Relaxed crystal structures

UO3 (P-3m1), relaxed in HSE06:
{"group": "P-3m1", "cell": {"a": 3.76, "c": 4.083}, "sites": [["U", "1a", 0, 0, 0], ["O", "1b", 0, 0, 0.5], ["O", "2d", "1/3", "2/3", 0.1118]]}

UO3 (Pm-3m), relaxed in HSE06:
{"group": "Pm-3m", "cell": {"a": 4.108}, "sites": [["U", "1a", 0, 0, 0], ["O", "3d", 0.5, 0, 0]]}

U3O8 (Ama2), relaxed in r2SCAN+U:
{"group": "Ama2", "cell": {"a": 8.316, "b": 12.003, "c": 6.736}, "sites": [["U", "4b", 0.25, 0.0002, 0], ["U", "4b", 0.25, 0.1719, 0.4707], ["U", "4b", 0.25, 0.3251, 0.9667], ["O", "4a", 0, 0, 0.0055], ["O", "4b", 0.25, 0.0018, 0.3835], ["O", "4b", 0.25, 0.1304, 0.769], ["O", "4b", 0.25, 0.1711, 0.1525], ["O", "4b", 0.25, 0.3306, 0.6389], ["O", "4b", 0.25, 0.3807, 0.2602], ["O", "8c", 0.016, 0.3218, 0.9625]]}

NaU3O8 (R-3), relaxed in r2SCAN+U:
{"group": "R-3", "cell": {"a": 7.48, "c": 9.578}, "sites": [["Na", "3a", 0, 0, 0], ["U", "9e", 0.5, 0, 0], ["O", "6c", 0, 0, 0.2565], ["O", "18f", 0.0138, 0.4688, 0.2478]]}

U2O5 (C2/m), relaxed in r2SCAN+U:
{"group": "C2/m", "cell": {"a": 6.446, "b": 4.065, "c": 7.392, "beta": 103.55}, "sites": [["U", "4i", 0.1029, 0, 0.287], ["O", "2a", 0, 0, 0], ["O", "4i", 0.1968, 0, 0.5971], ["O", "4i", 0.4137, 0, 0.2389]]}

U3O8 (Cmcm), relaxed in r2SCAN+U:
{"group": "Cmcm", "cell": {"a": 7.084, "b": 11.513, "c": 8.336}, "sites": [["U", "4c", 0, 0.9887, 0.25], ["U", "4c", 0, 0.349, 0.25], ["U", "4c", 0, 0.6668, 0.25], ["O", "4a", 0, 0, 0], ["O", "8f", 0, 0.3486, 0.0216], ["O", "4c", 0, 0.1692, 0.25], ["O", "8g", 0.3174, 0.0221, 0.25], ["O", "8g", 0.3182, 0.3103, 0.25]]}

U8O19 (P63/mcm), relaxed in r2SCAN+U:
{"group": "P6_3/mcm", "cell": {"a": 6.809, "c": 20.427}, "sites": [["U", "4d", "1/3", "2/3", 0], ["U", "12k", 0.3503, 0, 0.1487], ["O", "12k", 0.7371, 0, 0.1536], ["O", "12k", 0.3653, 0, 0.0452], ["O", "8h", "1/3", "2/3", 0.1235], ["O", "6g", 0.3833, 0, 0.25]]}

U4O11 (Cmmm), relaxed in r2SCAN+U:
{"group": "Cmmm", "cell": {"a": 7.846, "b": 13.828, "c": 4.135}, "sites": [["U", "4g", 0.2633, 0, 0], ["U", "4i", 0, 0.256, 0], ["O", "2a", 0, 0, 0], ["O", "4h", 0.2648, 0, 0.5], ["O", "4i", 0, 0.416, 0], ["O", "4j", 0, 0.2588, 0.5], ["O", "8p", 0.2143, 0.1564, 0]]}

U4O11 (C2/m), relaxed in r2SCAN+U:
{"group": "C2/m", "cell": {"a": 13.755, "b": 7.801, "c": 4.135, "beta": 90.15}, "sites": [["U", "4g", 0, 0.2641, 0], ["U", "4i", 0.2563, 0, 0.0236], ["O", "2a", 0, 0, 0], ["O", "4h", 0, 0.257, 0.5], ["O", "4i", 0.418, 0, 0.0854], ["O", "4i", 0.257, 0, 0.5239], ["O", "8j", 0.1571, 0.2185, 0.0292]]}

U5O13 (Pbam), relaxed in r2SCAN+U:
{"group": "Pbam", "cell": {"a": 6.84, "b": 19.63, "c": 4.147}, "sites": [["U", "2a", 0, 0, 0], ["U", "4g", 0.0062, 0.2086, 0], ["U", "4g", 0.5326, 0.0975, 0], ["O", "4g", 0.9118, 0.0972, 0], ["O", "4g", 0.3103, 0.0143, 0], ["O", "4g", 0.3027, 0.1717, 0], ["O", "4g", 0.678, 0.198, 0], ["O", "2b", 0, 0, 0.5], ["O", "4h", 0.0006, 0.2082, 0.5], ["O", "4h", 0.5394, 0.0954, 0.5]]}

U5O13 (Pbcm), relaxed in r2SCAN+U:
{"group": "Pbcm", "cell": {"a": 6.767, "b": 19.883, "c": 8.326}, "sites": [["U", "4d", 0.2461, 0.151, 0.25], ["U", "4d", 0.2387, 0.3568, 0.25], ["U", "4d", 0.253, 0.9462, 0.25], ["U", "4d", 0.7752, 0.2484, 0.25], ["U", "4d", 0.7178, 0.0523, 0.25], ["O", "4d", 0.1396, 0.2492, 0.25], ["O", "4d", 0.3436, 0.0513, 0.25], ["O", "4d", 0.5564, 0.1637, 0.25], ["O", "4d", 0.9421, 0.1353, 0.25], ["O", "4d", 0.5252, 0.3136, 0.25], ["O", "4d", 0.9562, 0.9741, 0.25], ["O", "4d", 0.9054, 0.3504, 0.25], ["O", "4d", 0.5728, 0.9473, 0.25], ["O", "8e", 0.2353, 0.3562, 0.0208], ["O", "4c", 0.782, 0.25, 0], ["O", "8e", 0.7261, 0.054, 0.0097]]}

U5O13 (Pmmm), relaxed in r2SCAN+U:
{"group": "Pmmm", "cell": {"a": 18.331, "b": 4.248, "c": 4.148}, "sites": [["U", "1a", 0, 0, 0], ["U", "2i", 0.2268, 0, 0], ["U", "2k", 0.3858, 0.5, 0], ["O", "1e", 0, 0.5, 0], ["O", "1c", 0, 0, 0.5], ["O", "2i", 0.1125, 0, 0], ["O", "2i", 0.3513, 0, 0], ["O", "2k", 0.2613, 0.5, 0], ["O", "1f", 0.5, 0.5, 0], ["O", "2j", 0.2281, 0, 0.5], ["O", "2l", 0.3847, 0.5, 0.5]]}
